Relaxed structures: amorphous Si52La25Zr23 oxynitride with 12% N

A learned potential made each cell by melting and quenching, and DFT then relaxed it at 0 K.

A cell of the glass, with its volume free (La9N7O55Si18Zr8), relaxed in r2SCAN+rVV10:
97
Lattice="10.9531 0 0 0 10.9531 0 0 0 10.9531" pbc="T T T"
O 8.985 3.104 0.09
La 7.404 7.377 0.06
O 1.704 10.005 0.226
Zr 7.012 3.422 0.592
N 9.688 8.398 0.554
Zr 3.67 3.325 0.667
O 4.712 10.493 0.969
La 0.614 0.892 1.07
O 6.369 1.491 1.248
O 2.877 4.993 1.278
Zr 1.048 8.271 1.315
N 7.564 5.376 1.47
Si 4.974 0.849 1.887
O 3.608 1.708 1.862
O 5.373 4.007 1.917
O 5.229 6.626 1.882
O 2.998 7.811 1.914
O 8.794 10.74 1.898
Si 9.519 9.282 2.028
O 0.469 6.538 2.271
Si 6.157 5.352 2.38
O 0.112 9.69 2.429
O 7.953 2.892 2.741
O 10.88 2.571 2.761
La 9.523 4.715 2.772
Si 4.364 7.704 2.802
O 5.379 8.927 2.942
Zr 7.608 1.001 2.965
O 8.868 8.405 3.264
N 5.586 0.544 3.433
La 2.184 5.625 3.465
O 6.329 5.443 3.984
Si 4.98 10.078 4.058
O 3.969 7.164 4.278
O 3.393 10.028 4.297
Si 0.262 2.411 4.364
O 4.137 4.02 4.532
O 9.473 6.12 4.621
O 0.725 0.886 4.704
N 1.469 3.575 4.743
Si 9.315 7.724 4.713
O 7.863 0.042 4.875
Si 5.509 4.698 5.165
O 10.759 8.361 5.19
O 9.919 2.937 5.26
O 5.724 9.481 5.416
Si 2.974 3.229 5.464
O 3.29 1.658 5.557
O 1.546 6.368 5.63
Zr 2.228 10.934 5.693
Si 7.315 9.772 5.836
N 8.152 8.268 5.882
O 6.424 3.66 5.974
Si 0.887 7.717 6.228
O 4.995 5.734 6.312
Zr 4.382 7.635 6.508
O 2.042 8.84 6.456
La 7.914 1.925 6.588
La 0.314 4.586 6.721
O 3.005 3.948 6.907
O 3.801 10.554 7.172
O 7.244 10.406 7.342
O 9.6 0.465 7.359
O 8.199 5.899 7.448
Si 7.727 7.512 7.402
O 5.643 1.677 7.536
O 6.117 7.726 7.485
O 0.18 7.177 7.614
O 1.343 0.337 7.667
Si 4.466 0.76 8.082
La 5.068 3.895 8.134
O 3.479 7.402 8.232
Si 10.855 0.33 8.352
O 0.862 3.167 8.392
O 9.115 3.592 8.422
O 3.37 1.874 8.629
Si 8.462 5.069 8.849
N 8.38 8.226 8.807
O 10.701 9.692 8.888
La 2.406 9.483 8.978
Zr 8.384 10.362 9.013
O 7.82 1.551 9.18
Si 2.205 2.919 9.186
O 4.746 10.76 9.404
Zr 10.35 7.716 9.501
Si 9.188 2.328 9.638
O 3.086 4.286 9.587
O 7.052 4.918 9.634
N 10.36 1.116 9.78
O 9.514 5.864 9.782
O 1.352 7.495 10.335
O 5.3 3.203 10.441
La 3.45 6.512 10.516
O 5.062 8.32 10.52
O 7.045 9.972 10.55
Si 5.424 9.902 10.606
O 1.971 2.372 10.729

A cell of the glass, with its volume free (La8N8O54Si19Zr8), relaxed in r2SCAN+rVV10:
97
Lattice="11.0305 0 0 0 11.0305 0 0 0 11.0305" pbc="T T T"
La 10.896 1.465 0.048
Si 1.91 8.326 0.076
O 7.106 6.227 0.214
O 4.598 4.018 0.327
Zr 3.198 5.569 0.262
O 9.259 7.803 0.343
O 3.204 9.297 0.328
La 6.721 3.412 0.38
O 6.464 8.8 0.639
O 4.675 6.955 0.777
Si 3.353 10.802 0.877
N 1.955 0.59 1.114
Si 8.368 6.742 1.168
O 9.131 5.343 1.467
O 1.706 7.513 1.498
La 8.503 9.947 1.527
O 10.311 0.207 1.983
La 3.353 2.702 1.966
O 6.027 1.918 2.077
O 0.951 2.584 2.117
O 2.96 5.038 2.225
O 4.343 10.756 2.237
O 7.81 7.424 2.552
O 9.651 3.246 2.791
La 5.269 8.461 2.839
Si 5.645 0.565 2.927
Si 8.875 4.645 2.945
O 6.776 10.462 2.9
Zr 1.011 0.352 2.983
O 7.294 4.243 2.953
Si 1.644 7.904 3.105
O 1.419 9.476 3.297
Si 0.119 3.062 3.409
O 2.715 1.262 3.805
O 5.489 6.307 3.784
O 0.419 7.143 3.814
O 3.076 7.494 3.757
O 4.599 3.686 3.941
Zr 3.705 5.47 4.086
N 0.775 4.416 4.18
N 9.274 5.628 4.254
N 5.269 1.152 4.454
N 0.134 1.77 4.51
Zr 6.444 2.983 4.463
Si 10.92 5.828 4.631
Zr 7.336 6.632 4.579
O 6.584 8.447 4.899
Si 3.687 1.196 5.088
N 8.329 1.908 5.337
O 6.857 4.76 5.632
Si 9.973 1.569 5.68
O 3.511 10.829 5.933
O 3.004 5.074 5.98
O 3.072 2.373 6.112
Zr 1.363 3.78 6.105
O 0.391 5.877 6.185
O 10.253 0.096 6.433
O 6.077 2.489 6.595
O 7.696 6.827 6.727
Si 7.449 1.579 6.767
O 10.537 2.743 6.841
O 7.172 0.001 7.072
Si 7.488 5.252 7.061
O 4.743 6.932 7.07
La 6.285 8.895 7.164
Si 3.078 10.625 7.491
O 8.81 4.553 7.59
La 2.182 6.961 7.573
O 1.563 0.142 7.707
Si 0.07 10.528 7.705
O 0.186 8.888 7.775
La 4.33 3.276 7.925
O 3.353 9.111 7.868
Si 9.502 3.164 8.141
O 1.523 4.353 8.109
N 8.335 1.962 8.185
O 6.312 5.065 8.229
O 3.998 0.692 8.359
Si 5.166 6.249 8.44
O 8.518 9.013 8.844
Zr 8.198 0.04 9.082
O 10.361 0.022 9.066
O 3.955 5.43 9.105
O 10.984 6.195 9.223
Si 0.531 4.628 9.438
O 5.782 7.445 9.372
Zr 10.196 8.069 9.447
O 6.166 10.52 9.413
O 5.747 2.179 9.531
N 10.374 3.429 9.546
Si 5.126 0.681 9.576
O 2.394 7.178 10.086
O 0.55 9.023 10.607
O 1.567 4.495 10.702
O 4.305 0.683 10.962
O 8.464 0.688 10.957
Si 5.98 7.446 10.996

A cell of the glass, with its volume free (La9N7O55Si18Zr8), relaxed in r2SCAN+rVV10:
97
Lattice="10.8411 0 0 0 10.8411 0 0 0 10.8411" pbc="T T T"
O 3.067 4.597 0.045
O 9.245 1.559 0.378
Si 5.809 2.138 0.387
O 7.734 7.179 0.445
Si 1.769 3.652 0.476
O 5.437 3.766 0.458
O 7.255 10.355 0.639
O 4.658 1.128 0.771
La 5.125 9.718 0.93
Si 8.466 2.84 1
Si 4.337 4.762 1.072
O 0.617 4.521 1.247
Si 1.605 9.095 1.218
O 2.264 2.322 1.283
O 5.08 6.201 1.318
O 1.286 10.749 1.389
O 7.016 2.234 1.524
O 0.241 8.395 1.752
La 9.364 10.521 1.968
O 2.882 8.539 2.057
Si 1.517 1.274 2.332
O 8.832 3.546 2.416
O 3.593 4.72 2.484
O 0.104 1.933 2.619
La 7.532 6.515 2.804
N 9.896 6.05 2.956
Si 10.284 7.664 3.015
O 8.863 8.463 3.035
Zr 3.858 6.894 3.063
O 5.669 8.186 3.105
Zr 10.582 4.16 3.267
O 2.554 0.745 3.474
O 4.999 10.608 3.515
O 1.996 5.922 3.855
O 0.009 10.312 3.884
O 8.562 0.687 4.023
N 4.682 2.507 3.993
Si 4.06 0.992 4.18
La 7.178 2.57 4.284
O 0.426 7.93 4.326
Zr 3.384 4.005 4.443
Si 5.332 9.218 4.38
O 1.446 3.248 4.481
O 7.184 4.852 4.595
O 4.497 5.964 4.658
O 3.926 8.476 4.85
Si 9.79 0.124 4.922
O 9.828 3.265 4.998
Si 1.091 6.612 4.995
O 6.372 9.561 5.537
La 1.898 9.808 5.488
O 0.027 5.567 5.609
O 7.538 7.189 5.557
O 3.763 0.458 5.705
Si 0.379 2.728 5.698
N 0.06 1.062 5.938
Si 7.278 5.656 6.013
O 1.977 7.229 6.178
N 9.262 10.065 6.288
N 3.7 4.239 6.422
O 6.203 2.785 6.51
Zr 4.028 6.694 6.688
O 8.579 5.146 6.891
Zr 7.762 8.741 6.922
O 1.054 3.287 7.033
Si 9.992 5.916 6.975
Si 5.26 3.988 7.097
N 5.975 5.517 7.091
O 9.965 7.519 7.144
Si 10.341 0.088 7.278
O 5.541 7.969 7.732
La 5.091 1.052 7.816
O 3.204 8.623 7.779
O 0.834 10.065 7.754
O 7.191 10.34 8.194
Zr 2.592 3.811 8.256
O 10.805 5.348 8.274
O 3.049 5.965 8.336
O 2.919 1.745 8.514
O 9.852 0.811 8.642
O 4.792 3.577 8.613
La 1.154 7.696 8.613
O 7.958 7.609 8.823
Si 4.488 8.739 8.766
O 4.607 10.232 9.35
La 6.17 6.187 9.574
La 1.366 0.769 9.684
Zr 8.095 0.247 9.77
O 6.59 1.743 9.841
N 1.024 3.347 9.849
O 4.674 7.855 10.124
Zr 10.332 4.776 10.174
Si 8.819 7.803 10.228
O 10.166 6.835 10.296
O 9.335 9.353 10.305
O 1.791 9.071 10.468
O 8.538 4.035 10.701

A cell of the glass, with its volume free (La10N8O57Si19Zr8), relaxed in r2SCAN+rVV10:
102
Lattice="11.2745 0 0 0 11.2745 0 0 0 11.2745" pbc="T T T"
O 8.736 7.305 0.084
N 11.051 0.421 0.174
La 9.308 4.923 0.239
O 5.542 0.275 0.31
La 2.002 4.477 0.312
O 3.943 3.006 0.439
Si 6.791 10.543 0.388
O 8.186 0.156 0.531
La 6.236 7.106 0.605
Zr 0.639 9.761 0.57
O 2.062 8.302 0.664
O 0.048 3.068 1.004
O 4.043 6.7 1.671
O 10.502 9.061 1.709
O 6.546 9.631 1.706
Si 2.663 7.472 1.893
Si 4.234 2.821 2.022
O 7.613 5.074 1.955
O 5.797 3.139 2.229
O 10.228 5.608 2.328
O 1.616 10.598 2.291
O 3.687 1.408 2.537
O 1.495 6.433 2.466
O 3.358 4.006 2.792
La 0.561 1.624 2.987
Si 6.659 4.259 2.984
O 2.964 8.499 3.169
Si 0.249 5.679 3.258
Si 10.439 9.501 3.267
Si 6.474 9.818 3.345
O 10.408 11.099 3.42
O 0.98 4.224 3.579
O 6.602 8.182 3.611
Si 1.949 9.711 3.61
O 5.949 5.477 3.768
La 8.4 6.612 3.835
O 5.002 10.344 3.841
O 7.543 10.864 3.855
O 0.557 8.973 4.033
O 9.383 8.682 4.128
O 7.474 3.477 4.219
Si 2.517 3.942 4.213
Zr 4.028 0.741 4.446
La 4.641 7.18 4.528
O 10.629 2.245 4.737
O 2.317 2.388 4.682
O 5.066 2.442 4.739
O 10.939 6.125 4.707
O 2.433 10.654 4.828
La 9.078 0.515 5.258
Si 6.445 2.947 5.417
N 2.842 5.02 5.477
O 2.48 7.82 5.902
O 8.268 7.409 6.087
O 7.099 1.677 6.185
La 10.671 7.91 6.206
O 5.658 8.249 6.237
O 4.46 0.342 6.45
La 0.265 3.557 6.404
O 5.982 4.154 6.388
Si 2.426 6.325 6.563
Si 7.18 8.415 6.736
O 7.601 10.032 6.737
O 10.737 10.228 6.72
La 3.053 9.888 7.213
Zr 4.224 4.181 7.322
O 0.978 6.176 7.34
Zr 6.237 0.173 7.403
N 9.882 1.673 7.462
O 2.51 3.007 7.654
N 3.75 6.14 7.657
Zr 10.804 0.113 8.24
O 1.565 0.497 8.171
O 10.474 4.083 8.347
O 7.206 8.096 8.379
O 5.16 9.881 8.393
O 10.058 7.411 8.47
Si 9.433 2.871 8.611
O 7.956 3.578 8.578
Si 2.304 1.855 8.836
O 2.38 8.182 8.809
O 5.289 3.862 9.044
O 6.59 1.041 9.056
O 3.774 1.329 9.223
Si 3.546 7.002 9.152
Si 5.924 8.755 9.294
Zr 0.614 6.978 9.392
Si 6.823 4.105 9.635
O 9.34 10.671 9.595
N 4.904 7.585 9.912
Zr 8.969 8.479 9.858
O 2.572 5.999 10.01
N 1.399 2.503 10.089
N 9.72 2.129 10.195
O 7.16 5.546 10.246
O 11.149 8.785 10.238
Zr 5.313 1.843 10.429
N 6.961 9.335 10.495
Si 9.408 0.516 10.822
O 0.094 5.723 10.786
O 6.863 3.078 10.895
Si 0.055 2.073 10.956

A cell of the glass, with its volume free (La8N8O56Si19Zr9), relaxed in r2SCAN+rVV10:
100
Lattice="11.0167 0 0 0 11.0167 0 0 0 11.0167" pbc="T T T"
Si 3.483 10.916 0.02
O 0.685 2.748 0.185
N 8.723 3.32 0.182
O 5.549 5.048 0.226
O 10.902 0.007 0.417
O 5.011 10.574 0.507
O 9.16 9.05 0.572
Zr 3.666 4.91 0.996
La 10.884 6.151 0.965
O 2.553 0.497 1.141
O 6.749 7.824 1.154
N 3.357 7.07 1.258
Si 7.914 8.798 1.567
Zr 0.842 1.435 1.803
O 5.867 1.555 1.768
Si 5.751 10.911 1.9
O 7.206 10.195 2.04
Zr 8.868 3.359 2.204
O 10.773 2.989 2.536
O 9.206 5.442 2.603
Si 2.362 6.857 2.626
N 2.156 5.175 2.699
O 0.871 7.579 2.654
O 8.452 1.471 2.816
O 4.5 3.808 2.77
O 8.672 8.09 2.914
Si 5.662 2.65 2.95
O 6.944 3.626 3.144
O 2.408 1.926 3.189
O 4.849 10.457 3.167
O 10.776 0.36 3.339
Si 8.525 6.537 3.553
O 6.978 6.295 3.853
Si 9.384 0.958 3.998
O 3.126 7.454 3.965
Zr 2.352 3.727 4.102
La 10.77 9.1 4.096
La 5.551 8.216 4.195
O 5.243 1.93 4.344
O 2.261 9.846 4.276
Zr 3.426 0.522 4.4
Zr 5.702 4.755 4.69
O 8.747 10.636 4.732
O 9.418 6.678 4.914
O 9.531 2.145 5.1
Si 2.537 8.474 5.107
O 0.726 3.585 5.153
O 3.856 3.879 5.514
O 4.988 6.357 5.462
O 1.934 1.192 5.619
O 1.14 7.978 5.722
O 6.669 9.373 5.738
Si 10.588 2.946 6.043
O 3.75 8.573 6.14
Si 8.105 9.947 6.085
O 4.335 0.451 6.198
O 0.014 10.342 6.176
N 6.581 3.825 6.264
O 9.098 8.653 6.423
Si 9.095 6.978 6.517
Zr 5.138 2.301 6.616
Si 0.999 0.511 6.716
O 9.953 4.197 6.85
O 7.693 6.298 6.9
O 0.003 1.791 7.19
O 8.216 10.962 7.338
La 3.505 6.043 7.363
Si 6.973 4.917 7.528
O 1.456 5.062 7.503
N 10.323 6.776 7.625
Zr 0.301 8.756 7.671
Si 10.916 5.186 7.81
O 1.713 10.719 7.914
O 6.121 1.296 8.127
La 4.079 9.832 8.102
O 5.613 5.527 8.188
O 4.257 3.065 8.282
O 1.887 7.907 8.382
Si 7.143 0.091 8.595
N 7.772 4.306 8.887
O 6.355 9.737 8.865
O 1.826 2.823 9.074
O 10.317 9.794 9.231
O 4.253 7.47 9.303
N 10.614 4.405 9.389
Si 3.345 2.474 9.475
La 10.11 1.497 9.607
O 3.69 0.882 9.698
O 7.932 0.813 9.823
Si 8.973 4.571 10.032
Si 1.11 3.928 10.096
La 6.429 6.849 10.086
La 6.364 2.892 10.267
O 2.937 9.601 10.327
Zr 2.588 7.59 10.409
N 1.964 5.298 10.63
O 8.898 6.069 10.695
Si 10.541 9.53 10.824
O 3.804 3.1 10.892
O 0.543 8.261 10.983

A cell of the glass, with its volume free (La9N7O55Si18Zr8), relaxed in r2SCAN+rVV10:
97
Lattice="10.9513 0 0 0 10.9513 0 0 0 10.9513" pbc="T T T"
O 6.766 10.642 -0.001
O 3.388 3.732 0.087
O 7.183 6.671 0.24
Si 2.919 8.524 0.486
Si 7.332 5.144 0.693
Si 4.274 4.884 0.809
O 9.562 8.889 0.79
O 4.445 0.622 0.924
Zr 1.312 5.446 0.978
O 4.496 8.736 0.954
Zr 0.272 2.118 1.067
O 5.84 4.526 1.128
O 1.949 7.369 1.082
Si 6.097 0.604 1.174
La 7.168 8.572 1.332
O 2.087 1.573 1.361
O 10.583 6.35 1.437
O 2.252 9.739 1.42
O 6.805 1.955 1.534
O 8.256 4.82 1.993
N 3.26 5.194 2.122
O 10.463 0.744 2.443
N 0.446 3.862 2.408
La 0.213 8.707 2.507
Zr 3.953 10.193 2.531
O 6.033 10.533 2.496
Zr 9.926 5.528 3.132
O 6.152 6.701 3.069
O 8.634 7.583 3.303
La 6.892 3.146 3.388
Si 3.655 4.821 3.685
O 0.534 6.785 3.773
O 4.36 8.62 3.831
Si 9.999 1.308 3.868
O 9.143 2.639 3.949
Si 0.841 3.602 4.02
O 4.777 3.715 4.11
Si 7.473 6.788 4.094
O 2.805 10.712 4.108
Si 5.051 7.248 4.247
O 2.336 4.025 4.46
O 0.555 1.955 4.611
O 8.169 5.418 4.597
O 9.514 0.12 4.822
N 3.931 6.13 4.752
O 10.786 4.56 4.853
O 0.28 9.126 5.023
O 6.475 7.494 5.25
O 7.045 1.774 5.447
La 1.836 7.317 5.603
Si 3.311 10.809 5.632
O 4.929 0.019 5.672
Si 10.291 10.093 5.91
O 2.66 1.304 6.146
Si 1.051 1.54 6.265
Si 6.088 0.93 6.384
La 3.662 3.911 6.537
La 9.206 3.959 6.45
O 2.796 9.623 6.64
N 0.219 0.25 6.947
O 0.85 3.01 6.877
O 9.18 9.417 6.86
O 5.131 2.088 7.177
O 3.016 5.943 7.372
O 6.709 0.044 7.624
N 7.823 5.448 7.605
La 7.556 7.778 7.582
O 10.926 5.395 7.758
O 1.031 7.849 7.86
O 7.33 2.715 8.371
O 5.371 7.929 8.431
Zr 1.619 9.851 8.456
Si 5.692 2.597 8.622
O 9.824 3.023 8.637
O 2.889 3.178 8.585
La 8.892 0.433 8.714
Si 0.408 6.61 8.725
O 5.547 4.254 8.764
Si 7.244 4.45 8.758
Zr 1.013 3.704 8.853
Zr 3.755 6.856 8.979
O 2.937 0.216 9.139
La 5.058 10.104 9.389
O 8.292 9.108 9.474
O 10.152 7.256 9.606
O 10.795 9.872 9.579
O 1.487 5.804 9.73
N 2.863 8.592 9.74
O 5.161 1.691 9.781
O 1.071 2.005 10.037
Si 9.731 8.739 10.147
Si 9.368 3.336 10.198
N 7.978 4.304 10.298
Zr 3.099 1.811 10.546
O 4.267 6.122 10.71
O 10.765 4.049 10.785
O 9.353 1.851 10.859
